Relaxed structures from a DFT study of interstitial H near the interface of amorphous Al2O3 on β-Ga2O3(-201)

They can include metastable forms and reference structures, such as a clean host or a free molecule. Learned potentials proposed many of the starting structures, and made any amorphous part.

A periodic cell (Al48Ga60HO162, net moment 1 μB), relaxed in r2SCAN:
271
Lattice="10.5862 0 0 0.3246 10.5813 0 0 0 25.3893" pbc="T T T"
Al 0.449 9.943 0.015
Ga 5.958 8.699 0.104
Ga 3.663 6.672 0.192
Ga 9.875 2.258 0.328
Ga 7.819 0.149 0.404
Ga 1.686 4.244 0.439
O 3.371 4.875 0.828
O 5.431 6.959 0.763
O 7.586 9.085 1.038
O 0.975 2.682 1.082
O 0.377 5.519 1.061
O 8.368 6.141 1.149
O 4.755 9.971 1.081
O 9.581 0.476 1.168
O 6.649 1.45 1.248
O 3.876 1.928 1.225
O 6.201 4.038 1.154
O 2.595 7.699 1.266
O 10.472 8.501 1.296
O 1.837 10.439 1.294
O 8.806 3.392 1.38
Ga 6.45 5.898 1.968
Ga 4.34 3.78 2.089
Ga 3.198 9.294 2.131
Ga 2.075 1.614 2.22
Ga 1.022 7.199 2.226
Ga 8.676 8.028 2.183
Ga 5.059 0.817 2.399
Ga 9.4 4.941 2.45
Ga 7.278 2.894 2.463
Ga 10.831 10.116 2.618
O 4.956 5.345 3.145
O 2.767 3.222 3.159
O 9.876 6.717 3.249
O 7.089 7.353 3.166
O 3.315 0.398 3.28
O 5.508 2.546 3.327
O 7.696 4.616 3.355
O 2.044 6.034 3.411
O 4.264 8.22 3.388
O 1.477 8.833 3.39
O 0.637 1.071 3.477
O 9.248 9.447 3.451
O 6.456 10.294 3.494
O 8.335 1.774 3.599
O 10.52 3.927 3.574
Ga 3.741 6.528 3.914
Ga 5.964 8.59 3.969
Ga 1.66 4.358 4.079
Ga 7.799 0.111 4.163
Ga 10.029 2.253 4.156
H 6.109 6.217 4.967
Ga 3.19 0.523 5.138
Ga 9.759 6.894 5.122
Ga 5.37 2.644 5.187
Ga 7.722 4.603 5.187
Ga 1.383 8.959 5.232
O 4.896 0.95 5.711
O 0.861 7.278 5.732
O 3.075 9.428 5.729
O 7.076 3.028 5.779
O 9.318 5.21 5.76
O 6.459 5.891 5.815
O 3.714 6.598 5.845
O 1.509 4.489 5.947
O 5.875 8.667 5.875
O 7.69 0.248 6.006
O 2.059 1.714 5.954
O 9.876 2.389 6.004
O 4.227 3.839 5.951
O 8.612 8.055 5.958
O 10.798 10.172 5.97
Ga 4.106 8.346 6.914
Ga 0.517 1.124 6.991
Ga 8.125 1.999 7.047
Ga 2.68 3.23 6.976
Ga 10.321 4.128 7.02
Ga 4.779 5.357 7.009
Ga 1.884 6.234 6.966
Ga 7.081 7.568 7.019
Ga 9.258 9.592 6.987
Ga 6.257 10.502 6.983
O 5.322 7.087 7.94
O 2.551 7.767 7.949
O 9.334 0.765 8.015
O 6.556 1.436 8.03
O 0.934 2.888 8.006
O 8.742 3.564 8.02
O 3.098 5.02 8.003
O 0.361 5.655 8.029
O 7.466 9.243 8.005
O 4.729 9.869 7.971
O 1.559 0.05 8.211
O 3.736 2.178 8.203
O 5.917 4.319 8.17
O 8.086 6.403 8.172
O 10.285 8.514 8.214
Ga 3.256 0.49 8.768
Ga 5.411 2.649 8.795
Ga 7.591 4.75 8.82
Ga 9.777 6.845 8.797
Ga 1.4 8.947 8.778
Ga 5.177 7.255 9.832
Ga 9.203 0.911 9.876
Ga 0.794 3.043 9.869
Ga 2.975 5.155 9.88
Ga 7.35 9.374 9.876
O 0.316 1.354 10.413
O 2.498 3.466 10.409
O 4.683 5.583 10.414
O 6.872 7.68 10.404
O 9.047 9.806 10.42
O 5.859 0.003 10.61
O 3.126 0.639 10.627
O 8.041 2.119 10.632
O 10.214 4.243 10.63
O 4.009 8.442 10.601
O 1.259 9.091 10.636
O 5.3 2.785 10.654
O 7.472 4.898 10.675
O 1.821 6.348 10.663
O 9.659 6.99 10.66
Ga 1.358 0.28 11.632
Ga 6.484 1.537 11.649
Ga 4.642 9.986 11.623
Ga 3.536 2.412 11.668
Ga 8.669 3.66 11.664
Ga 5.699 4.535 11.711
Ga 0.255 5.769 11.688
Ga 7.89 6.636 11.714
Ga 2.458 7.877 11.659
Ga 10.088 8.736 11.67
O 1.99 1.809 12.646
O 10.711 10.286 12.636
O 4.736 1.18 12.713
O 6.931 3.303 12.737
O 4.128 3.965 12.666
O 6.322 6.074 12.704
O 8.525 8.179 12.666
O 2.881 9.61 12.665
O 7.521 0.453 12.835
O 9.717 2.584 12.836
O 9.117 5.417 12.775
O 0.682 7.536 12.784
O 5.684 8.915 12.825
O 1.299 4.683 12.85
O 3.463 6.85 12.941
Ga 9.221 0.904 13.35
Ga 0.826 3.005 13.394
Ga 7.366 9.358 13.414
Ga 2.965 5.157 13.458
Ga 5.158 7.278 13.463
Al 2.79 9.739 14.435
Al 4.667 1.217 14.516
Al 6.884 3.386 14.534
Al 9.136 5.498 14.598
Al 0.56 7.646 14.597
O 4.449 10.158 14.937
O 6.295 1.765 14.998
O 1.295 0.255 15.143
O 8.541 3.877 15.078
O 0.186 5.978 15.113
O 9.082 0.99 15.186
O 0.739 2.929 15.223
O 5.663 4.536 15.205
O 2.163 8.241 15.154
O 2.88 5.059 15.266
O 8.009 6.683 15.312
O 5.328 7.38 15.309
O 7.26 9.498 15.253
O 3.524 2.316 15.352
O 9.984 8.761 15.393
Al 6.428 6.077 15.917
Al 1.855 1.724 16.008
Al 7.305 0.678 16.109
Al 4.06 3.904 16.094
Al 9.638 2.737 16.212
Al 5.558 9.06 16.16
Al 10.496 10.361 16.171
Al 1.353 5.159 16.441
Al 8.456 8.301 16.421
Al 2.338 8.315 16.96
O 5.642 0.135 17.058
O 0.105 1.381 17.122
O 7.969 2.256 17.072
O 10.469 4.183 17.182
O 8.721 10.204 17.229
O 1.502 6.787 17.339
O 6.743 8.085 17.331
O 3.946 9.055 17.253
O 2.639 4.171 17.426
O 6.924 5.251 17.389
O 1.036 9.462 17.448
O 2.602 1.043 17.544
O 5.087 3.518 17.661
O 9.305 7.196 17.697
Al 4.09 0.148 17.912
Al 6.967 3.408 18.088
Al 1.074 0.433 18.281
Al 8.203 5.947 18.356
Al 3.801 4.117 18.718
Al 0.322 7.427 18.68
Al 7.787 0.549 18.805
Al 10.209 4.109 18.913
O 8.456 4.259 18.984
Al 6.619 8.277 19.103
O 6.614 1.919 19.167
O 10.699 5.75 19.548
O 2.095 7.912 19.616
O 4.36 0.448 19.661
O 4.165 5.565 19.652
O 7.472 6.811 19.712
O 4.915 8.344 19.704
O 7.536 9.641 19.695
O 9.136 0.694 19.879
O 0.456 2.876 19.852
O 10.291 8.589 19.913
O 1.16 0.177 19.951
O 3.479 2.942 19.998
Al 3.6 7.18 20.103
Al 5.204 2.07 20.274
Al 1.931 3.071 20.814
Al 1.221 9.108 20.841
Al 4.402 9.716 20.787
Al 10.519 1.279 20.893
Al 9.046 9.611 20.853
O 5.806 3.725 20.964
Al 5.021 5.304 21.331
Al 0.319 5.825 21.295
Al 7.978 6.501 21.384
O 1.655 4.662 21.664
O 9.232 5.244 21.825
O 4.078 6.867 21.791
O 2.904 9.431 21.76
O 8.634 8.038 21.914
O 10.59 10.245 21.913
O 5.385 1.481 21.972
O 1.564 1.828 21.95
O 0.895 7.329 21.992
O 6.399 6.245 22.068
O 5.535 9.322 22.075
O 9.486 2.215 22.224
O 8.134 10.555 22.305
Al 6.151 0.075 22.734
Al 5.6 3.143 22.756
O 4.282 4.416 22.761
Al 5.473 7.648 22.814
Al 8.883 3.742 22.881
Al 9.248 0.653 23.202
Al 2.639 4.761 23.164
O 7.187 3.712 23.483
Al 3.09 9.418 23.547
Al 1.731 1.725 23.672
Al 0.966 7.375 23.724
Al 8.615 8.296 23.661
O 6.907 7.97 23.983
O 3.048 0.537 24.092
O 2.058 3.41 24.15
O 2.18 6.135 24.207
O 9.853 7.046 24.23
O 4.255 8.167 24.174
O 0.229 1.032 24.35
O 1.513 8.957 24.251
O 5.267 2.429 24.403
O 9.748 4.152 24.39
O 9.399 9.732 24.395
O 6.198 10.508 24.492
O 8.252 1.673 24.661
Al 4.482 0.981 25.133
Al 6.82 2.889 25.136
Al 9.564 5.66 25.279

A periodic cell (Al48Ga60HO162, charge -1), relaxed in r2SCAN:
271
Lattice="10.5862 0 0 0.3246 10.5813 0 0 0 25.3893" pbc="T T T"
Al 0.453 9.943 0.01
Ga 5.963 8.699 0.1
Ga 3.66 6.675 0.18
Ga 9.87 2.259 0.323
Ga 7.824 0.156 0.399
Ga 1.689 4.236 0.451
O 3.38 4.876 0.83
O 5.431 6.947 0.751
O 0.391 5.518 1.039
O 7.602 9.086 1.004
O 0.968 2.669 1.065
O 8.379 6.116 1.095
O 4.763 9.967 1.063
O 9.584 0.478 1.155
O 6.65 1.459 1.238
O 3.877 1.904 1.202
O 6.165 4.054 1.155
O 8.758 3.395 1.343
O 2.596 7.705 1.25
O 10.476 8.509 1.277
O 1.837 10.441 1.285
Ga 6.55 5.909 1.863
Ga 4.323 3.679 1.989
Ga 3.199 9.295 2.129
Ga 2.053 1.603 2.229
Ga 1.014 7.199 2.207
Ga 8.688 8.061 2.186
Ga 5.065 0.779 2.414
Ga 7.272 2.886 2.493
Ga 9.373 4.941 2.464
Ga 10.836 10.121 2.619
O 2.758 3.223 3.108
O 7.105 7.35 3.085
O 4.888 5.373 3.193
O 9.87 6.719 3.221
O 3.311 0.395 3.272
O 5.493 2.549 3.322
O 7.642 4.633 3.351
O 2.034 6.033 3.385
O 4.282 8.222 3.371
O 1.484 8.831 3.386
O 9.257 9.453 3.442
O 0.626 1.074 3.477
O 10.52 3.914 3.535
O 6.462 10.245 3.484
O 8.336 1.754 3.58
H 5.375 5.045 3.965
Ga 3.633 6.646 4.022
Ga 5.993 8.517 4.008
Ga 1.66 4.35 4.068
Ga 7.79 0.098 4.171
Ga 10.013 2.259 4.169
Ga 3.187 0.514 5.145
Ga 9.757 6.887 5.114
Ga 5.39 2.612 5.217
Ga 7.608 4.737 5.238
Ga 1.362 8.968 5.241
O 4.899 0.926 5.708
O 9.302 5.2 5.722
O 0.859 7.276 5.724
O 3.064 9.418 5.734
O 7.097 3.049 5.75
O 4.238 3.85 5.911
O 1.5 4.49 5.932
O 6.393 5.934 5.896
O 3.644 6.624 5.892
O 8.6 8.053 5.932
O 5.854 8.694 5.892
O 7.684 0.253 6.005
O 2.061 1.717 5.953
O 9.875 2.389 6.008
O 10.779 10.177 5.974
Ga 7.048 7.476 6.942
Ga 0.508 1.133 6.992
Ga 8.114 2.014 7.04
Ga 2.686 3.252 6.965
Ga 10.303 4.137 7.005
Ga 4.856 5.373 6.964
Ga 1.889 6.239 6.98
Ga 4.09 8.358 6.964
Ga 9.229 9.58 6.99
Ga 6.257 10.469 6.987
O 9.322 0.769 8.017
O 6.547 1.431 8.021
O 0.929 2.896 8.002
O 8.74 3.567 8.027
O 3.115 5.016 7.988
O 0.355 5.656 8.025
O 5.285 7.109 7.973
O 2.527 7.778 7.983
O 7.46 9.216 7.993
O 4.716 9.883 7.995
O 1.542 0.063 8.222
O 3.729 2.19 8.201
O 5.901 4.31 8.214
O 8.081 6.414 8.203
O 10.268 8.52 8.222
Ga 3.24 0.508 8.769
Ga 5.408 2.638 8.803
Ga 7.582 4.755 8.818
Ga 9.771 6.846 8.799
Ga 1.377 8.962 8.786
Ga 5.176 7.249 9.843
Ga 9.198 0.908 9.87
Ga 0.792 3.043 9.859
Ga 2.983 5.15 9.859
Ga 7.35 9.36 9.854
O 0.308 1.359 10.43
O 2.493 3.468 10.423
O 4.675 5.585 10.45
O 6.865 7.682 10.439
O 9.038 9.807 10.436
O 3.122 0.641 10.636
O 8.041 2.112 10.646
O 10.217 4.237 10.643
O 4.01 8.436 10.625
O 1.253 9.093 10.649
O 6.19 10.57 10.621
O 5.294 2.774 10.669
O 7.471 4.895 10.688
O 1.829 6.336 10.674
O 9.663 6.989 10.672
Ga 1.356 0.278 11.636
Ga 6.482 1.526 11.647
Ga 4.643 9.981 11.621
Ga 3.534 2.409 11.67
Ga 8.668 3.657 11.662
Ga 5.7 4.529 11.717
Ga 0.26 5.764 11.684
Ga 7.892 6.63 11.719
Ga 2.458 7.871 11.66
Ga 10.086 8.734 11.673
O 4.735 1.171 12.723
O 1.992 1.803 12.663
O 6.931 3.297 12.748
O 4.133 3.952 12.689
O 6.328 6.063 12.73
O 8.533 8.169 12.687
O 2.879 9.61 12.675
O 10.711 10.282 12.653
O 9.119 5.413 12.787
O 0.686 7.534 12.791
O 5.675 8.918 12.847
O 7.514 0.454 12.855
O 9.709 2.588 12.854
O 1.295 4.685 12.868
O 3.457 6.851 12.961
Ga 9.218 0.903 13.347
Ga 0.824 3.002 13.392
Ga 7.365 9.352 13.409
Ga 2.967 5.152 13.456
Ga 5.159 7.272 13.465
Al 2.793 9.736 14.437
Al 4.669 1.214 14.517
Al 6.884 3.383 14.535
Al 9.139 5.493 14.601
Al 0.564 7.642 14.595
O 6.294 1.765 15.014
O 4.448 10.159 14.954
O 8.538 3.874 15.096
O 0.187 5.976 15.125
O 1.296 0.246 15.155
O 9.085 0.989 15.191
O 0.741 2.922 15.227
O 5.664 4.53 15.217
O 2.166 8.239 15.161
O 2.881 5.054 15.271
O 8.014 6.677 15.325
O 5.33 7.376 15.319
O 7.264 9.493 15.257
O 3.527 2.311 15.361
O 9.99 8.755 15.398
Al 6.43 6.072 15.919
Al 1.859 1.72 16.008
Al 7.312 0.668 16.105
Al 4.063 3.9 16.094
Al 9.643 2.729 16.213
Al 5.564 9.056 16.161
Al 10.501 10.356 16.169
Al 1.358 5.156 16.439
Al 8.461 8.296 16.417
Al 2.345 8.31 16.962
O 5.652 0.127 17.07
O 0.108 1.375 17.127
O 7.978 2.24 17.09
O 10.476 4.178 17.185
O 8.729 10.196 17.227
O 1.511 6.782 17.344
O 6.752 8.081 17.334
O 3.95 9.05 17.262
O 2.643 4.169 17.432
O 6.923 5.248 17.397
O 2.607 1.038 17.547
O 1.039 9.453 17.455
O 5.092 3.511 17.666
O 9.312 7.192 17.699
Al 4.095 0.144 17.912
Al 6.972 3.406 18.092
Al 1.079 0.426 18.28
Al 8.207 5.947 18.355
Al 3.808 4.115 18.719
Al 0.328 7.427 18.675
Al 7.798 0.557 18.794
Al 10.217 4.109 18.914
O 8.463 4.261 18.986
Al 6.631 8.282 19.102
O 6.622 1.921 19.176
O 10.71 5.75 19.548
O 2.107 7.912 19.615
O 4.366 0.45 19.662
O 4.175 5.564 19.651
O 7.481 6.814 19.712
O 4.926 8.344 19.7
O 7.547 9.646 19.689
O 9.152 0.694 19.866
O 0.466 2.878 19.853
O 10.3 8.588 19.91
O 1.173 0.176 19.95
O 3.488 2.944 20.004
Al 3.611 7.18 20.099
Al 5.212 2.072 20.277
Al 1.938 3.072 20.817
Al 1.23 9.105 20.84
Al 9.055 9.614 20.847
Al 4.412 9.715 20.784
Al 10.529 1.278 20.888
O 5.818 3.727 20.967
Al 5.031 5.303 21.331
Al 0.33 5.827 21.295
Al 7.988 6.502 21.383
O 1.665 4.663 21.666
O 9.242 5.244 21.82
O 4.091 6.868 21.785
O 2.915 9.431 21.756
O 8.642 8.04 21.913
O 10.6 10.243 21.903
O 5.393 1.485 21.974
O 1.572 1.829 21.952
O 0.906 7.334 21.983
O 6.409 6.244 22.064
O 5.554 9.321 22.062
O 9.493 2.212 22.21
O 8.146 10.563 22.286
Al 6.166 0.075 22.723
Al 5.615 3.145 22.764
O 4.293 4.417 22.761
Al 5.484 7.65 22.81
Al 8.894 3.736 22.872
Al 9.259 0.649 23.196
Al 2.65 4.758 23.167
O 7.202 3.717 23.486
Al 3.1 9.422 23.544
Al 1.74 1.725 23.676
Al 0.979 7.378 23.717
Al 8.625 8.287 23.666
O 6.915 7.962 23.978
O 3.062 0.54 24.082
O 2.078 3.408 24.154
O 2.197 6.142 24.191
O 9.868 7.036 24.215
O 4.269 8.177 24.162
O 1.523 8.961 24.241
O 0.236 1.027 24.336
O 5.288 2.431 24.408
O 9.774 4.133 24.371
O 9.412 9.727 24.376
O 6.211 10.506 24.475
O 8.259 1.663 24.64
Al 4.503 0.97 25.124
Al 6.846 2.886 25.15
Al 9.593 5.64 25.259

A periodic cell (Al48Ga60HO162, charge -1), relaxed in r2SCAN:
271
Lattice="10.5862 0 0 0.3246 10.5813 0 0 0 25.3893" pbc="T T T"
Al 0.46 9.943 0.013
Ga 5.957 8.7 0.093
Ga 3.665 6.66 0.19
Ga 9.871 2.258 0.34
Ga 7.825 0.139 0.411
Ga 1.676 4.241 0.432
O 5.446 6.956 0.743
O 3.374 4.856 0.785
O 7.587 9.065 1.045
O 0.979 2.67 1.063
O 6.22 4.004 1.093
O 0.373 5.519 1.056
O 8.35 6.17 1.148
O 4.758 9.97 1.062
O 9.587 0.471 1.16
O 6.659 1.446 1.229
O 3.876 1.921 1.21
O 2.603 7.707 1.242
O 10.508 8.494 1.265
O 1.839 10.442 1.288
O 8.82 3.407 1.396
Ga 6.44 5.795 1.85
Ga 4.315 3.763 2.079
Ga 8.777 8.057 2.112
Ga 3.201 9.293 2.13
Ga 2.076 1.615 2.224
Ga 1.062 7.191 2.242
Ga 5.061 0.828 2.394
Ga 7.287 2.902 2.472
Ga 9.407 4.945 2.485
Ga 10.854 10.139 2.629
O 2.765 3.215 3.145
O 4.963 5.326 3.051
O 9.869 6.735 3.246
O 7.062 7.426 3.22
O 3.324 0.391 3.277
O 5.515 2.55 3.305
O 7.674 4.676 3.352
O 2.091 6.03 3.403
O 4.264 8.196 3.366
O 1.486 8.838 3.384
O 9.26 9.456 3.413
O 0.642 1.09 3.478
O 6.466 10.297 3.471
O 8.346 1.77 3.58
O 10.546 3.93 3.567
Ga 3.813 6.486 3.95
H 7.328 6.863 3.965
Ga 1.682 4.364 4.09
Ga 5.852 8.69 4.084
Ga 7.811 0.107 4.162
Ga 10.026 2.271 4.17
Ga 3.191 0.543 5.15
Ga 5.383 2.647 5.181
Ga 7.604 4.719 5.241
Ga 9.794 6.874 5.157
Ga 1.4 8.963 5.238
O 4.907 0.953 5.705
O 9.307 5.189 5.736
O 0.891 7.278 5.734
O 3.093 9.437 5.734
O 7.09 3.048 5.75
O 4.238 3.855 5.922
O 1.512 4.497 5.949
O 6.453 5.984 5.895
O 3.697 6.619 5.859
O 8.612 8.053 5.929
O 5.858 8.741 5.934
O 7.695 0.256 6
O 2.065 1.734 5.961
O 9.881 2.388 6.011
O 10.803 10.171 5.969
Ga 4.878 5.394 6.924
Ga 0.517 1.135 6.991
Ga 8.124 2.019 7.035
Ga 2.7 3.262 6.979
Ga 10.316 4.14 7.017
Ga 1.924 6.235 6.971
Ga 7.075 7.492 6.98
Ga 4.103 8.366 6.97
Ga 9.247 9.588 6.985
Ga 6.261 10.5 7.004
O 9.333 0.77 8.014
O 6.563 1.446 8.029
O 0.937 2.899 8.009
O 8.748 3.568 8.031
O 3.134 5.026 7.99
O 0.377 5.663 8.026
O 5.307 7.124 7.975
O 2.547 7.782 7.974
O 7.476 9.229 7.998
O 4.725 9.899 8.008
O 1.553 0.069 8.222
O 3.739 2.2 8.21
O 5.915 4.331 8.196
O 8.107 6.422 8.222
O 10.283 8.524 8.22
Ga 3.247 0.52 8.776
Ga 5.419 2.662 8.795
Ga 7.595 4.762 8.819
Ga 9.799 6.849 8.809
Ga 1.393 8.965 8.782
Ga 5.185 7.255 9.844
Ga 9.207 0.913 9.868
Ga 0.8 3.049 9.864
Ga 2.992 5.157 9.857
Ga 7.36 9.366 9.86
O 0.315 1.363 10.431
O 2.501 3.476 10.425
O 4.683 5.591 10.449
O 6.873 7.688 10.442
O 9.049 9.812 10.437
O 3.127 0.649 10.641
O 8.05 2.116 10.647
O 10.224 4.244 10.645
O 4.017 8.441 10.625
O 1.263 9.098 10.647
O 6.198 10.575 10.623
O 5.303 2.783 10.665
O 7.478 4.899 10.689
O 1.837 6.342 10.673
O 9.674 6.996 10.678
Ga 1.362 0.283 11.638
Ga 6.489 1.533 11.644
Ga 4.65 9.987 11.621
Ga 3.54 2.416 11.67
Ga 8.675 3.661 11.663
Ga 5.707 4.534 11.716
Ga 0.269 5.769 11.688
Ga 7.9 6.634 11.721
Ga 2.466 7.877 11.659
Ga 10.095 8.738 11.675
O 4.741 1.177 12.721
O 1.998 1.809 12.665
O 6.936 3.3 12.746
O 4.14 3.957 12.689
O 6.335 6.067 12.73
O 8.54 8.174 12.688
O 2.884 9.614 12.675
O 10.718 10.286 12.654
O 9.124 5.417 12.787
O 0.692 7.537 12.793
O 5.681 8.923 12.847
O 7.519 0.459 12.854
O 9.715 2.593 12.855
O 1.301 4.689 12.87
O 3.463 6.856 12.96
Ga 9.223 0.907 13.347
Ga 0.83 3.007 13.394
Ga 7.371 9.357 13.409
Ga 2.974 5.157 13.457
Ga 5.165 7.277 13.462
Al 2.792 9.738 14.437
Al 4.669 1.216 14.515
Al 6.885 3.384 14.534
Al 9.138 5.495 14.601
Al 0.563 7.644 14.596
O 6.294 1.766 15.012
O 4.448 10.161 14.953
O 8.538 3.877 15.093
O 0.187 5.978 15.124
O 1.296 0.25 15.155
O 9.085 0.991 15.191
O 0.742 2.928 15.23
O 5.664 4.53 15.214
O 2.165 8.241 15.16
O 2.883 5.058 15.271
O 8.014 6.679 15.324
O 5.331 7.377 15.316
O 7.265 9.494 15.256
O 3.527 2.312 15.36
O 9.989 8.757 15.399
Al 6.429 6.072 15.915
Al 1.859 1.723 16.009
Al 7.311 0.671 16.105
Al 4.062 3.901 16.092
Al 9.641 2.731 16.212
Al 5.564 9.056 16.158
Al 10.502 10.358 16.168
Al 1.355 5.154 16.437
Al 8.459 8.297 16.417
Al 2.341 8.309 16.96
O 5.649 0.127 17.066
O 0.106 1.377 17.128
O 7.975 2.245 17.085
O 10.469 4.18 17.185
O 8.726 10.199 17.23
O 1.507 6.781 17.344
O 6.749 8.082 17.333
O 3.948 9.048 17.258
O 2.636 4.163 17.428
O 6.92 5.248 17.394
O 2.604 1.038 17.546
O 1.038 9.454 17.453
O 5.086 3.512 17.665
O 9.308 7.193 17.698
Al 4.091 0.141 17.905
Al 6.967 3.405 18.089
Al 1.076 0.426 18.28
Al 8.202 5.947 18.354
Al 3.799 4.112 18.716
Al 0.324 7.425 18.677
Al 7.791 0.551 18.796
Al 10.208 4.107 18.914
O 8.455 4.259 18.986
Al 6.623 8.279 19.101
O 6.615 1.916 19.166
O 10.699 5.749 19.548
O 4.163 5.561 19.647
O 2.095 7.907 19.618
O 4.357 0.442 19.654
O 7.472 6.811 19.711
O 4.917 8.339 19.699
O 7.538 9.643 19.692
O 1.161 0.172 19.95
O 9.138 0.693 19.875
O 0.455 2.874 19.852
O 10.291 8.588 19.909
O 3.475 2.936 19.994
Al 3.601 7.176 20.099
Al 5.2 2.063 20.262
Al 1.928 3.068 20.813
Al 1.22 9.102 20.842
Al 9.047 9.612 20.848
Al 4.405 9.712 20.782
Al 10.52 1.275 20.891
O 5.799 3.719 20.952
Al 5.019 5.298 21.326
Al 0.319 5.824 21.295
Al 7.978 6.497 21.381
O 1.656 4.66 21.657
O 9.231 5.24 21.819
O 4.082 6.862 21.784
O 2.908 9.426 21.753
O 1.564 1.821 21.945
O 8.634 8.036 21.908
O 10.59 10.239 21.909
O 5.382 1.47 21.956
O 0.888 7.33 21.989
O 6.4 6.236 22.064
O 5.545 9.315 22.061
O 9.49 2.211 22.219
O 8.138 10.557 22.298
Al 6.155 0.069 22.725
Al 5.593 3.13 22.743
O 4.278 4.407 22.751
Al 5.475 7.644 22.809
Al 8.88 3.735 22.876
Al 9.252 0.649 23.204
Al 2.636 4.755 23.162
O 7.181 3.687 23.46
Al 3.089 9.41 23.541
Al 1.729 1.718 23.669
Al 0.96 7.37 23.724
Al 8.617 8.289 23.657
O 6.91 7.963 23.974
O 3.047 0.528 24.081
O 2.048 3.403 24.136
O 2.175 6.134 24.19
O 9.846 7.037 24.227
O 4.262 8.168 24.16
O 1.511 8.955 24.238
O 0.229 1.02 24.34
O 5.261 2.403 24.38
O 9.732 4.152 24.386
O 9.395 9.725 24.393
O 6.205 10.496 24.48
O 8.262 1.665 24.653
Al 4.48 0.961 25.13
Al 6.817 2.849 25.114
Al 9.558 5.652 25.287
